Relaxed structures: R32 Ni3S2(10-11) on Ccce AuSn4(010)

5 cells of Ni3S2(10-11) on 2 of AuSn4(010), with [2-1-1-3] along [101]; the film is strained by +3.0% and +2.2% in the plane and −2.4% along its normal. The learned potential PET-MAD placed the film on the substrate, for up to three pairs of terminations. DFT then relaxed up to 6 Å on each side of the interface, with the rest of the substrate held and the rest of the film rigid, and the same atoms of each slab alone.

The strained slab of R32 Ni3S2(10-11) alone (45 Ni and 30 S atoms), relaxed in r2SCAN+rVV10:
75
Lattice="6.5157 6.5326 0 -6.5157 6.5326 0 0 0 23.04" pbc="T T F"
S -1.185 1.406 6.601
S -2.488 5.325 6.601
S 1.421 6.632 6.601
S -3.791 9.245 6.601
S 0.118 10.552 6.601
Ni -2.61 3.089 6.725
Ni 1.3 4.396 6.725
Ni 5.209 5.702 6.725
Ni -3.913 7.009 6.725
Ni -0.003 8.315 6.725
Ni 0.785 2.121 7.558
Ni -4.427 4.734 7.558
Ni -0.518 6.04 7.558
Ni 3.392 7.346 7.558
Ni -1.821 9.96 7.558
S 0.125 4.111 8.536
S 4.034 5.418 8.536
S -5.088 6.724 8.536
S -1.178 8.031 8.536
S 2.731 9.337 8.536
Ni -2.106 4.475 8.639
Ni 1.804 5.782 8.639
Ni 5.713 7.088 8.639
Ni -3.409 8.394 8.639
Ni 0.5 9.701 8.639
Ni -2.817 3.063 10.514
Ni 1.092 4.37 10.514
Ni 5.002 5.676 10.514
Ni -4.12 6.983 10.514
Ni -0.211 8.289 10.514
S -1.222 1.466 10.582
S 2.688 2.773 10.582
S -2.525 5.386 10.582
S 1.384 6.692 10.582
S 0.081 10.612 10.582
Ni 0.745 2.104 11.521
Ni -4.468 4.717 11.521
Ni -0.559 6.024 11.521
Ni 3.351 7.33 11.521
Ni -1.862 9.943 11.521
S 0.07 4.058 12.453
Ni -2.167 4.383 12.525
S 3.98 5.364 12.453
Ni 1.743 5.69 12.525
S -5.142 6.671 12.453
Ni 5.652 6.996 12.525
S -1.233 7.977 12.453
Ni -3.47 8.303 12.525
S 2.676 9.284 12.453
Ni 0.44 9.609 12.525
Ni -2.874 2.97 14.397
Ni 1.035 4.277 14.397
Ni 4.945 5.583 14.397
Ni -4.177 6.89 14.397
Ni -0.268 8.196 14.397
S -1.231 1.388 14.493
S 2.679 2.695 14.493
S -2.534 5.308 14.493
S 1.375 6.614 14.493
S 0.072 10.534 14.493
Ni 0.762 2.059 15.482
Ni -4.451 4.672 15.482
Ni -0.541 5.979 15.482
Ni 3.368 7.285 15.482
Ni -1.844 9.898 15.482
Ni -2.051 4.196 16.306
Ni 1.858 5.503 16.306
Ni 5.768 6.809 16.306
Ni -3.354 8.116 16.306
Ni 0.555 9.422 16.306
S 0.14 4.07 16.425
S 4.049 5.376 16.425
S -5.073 6.683 16.425
S -1.164 7.989 16.425
S 2.746 9.296 16.425
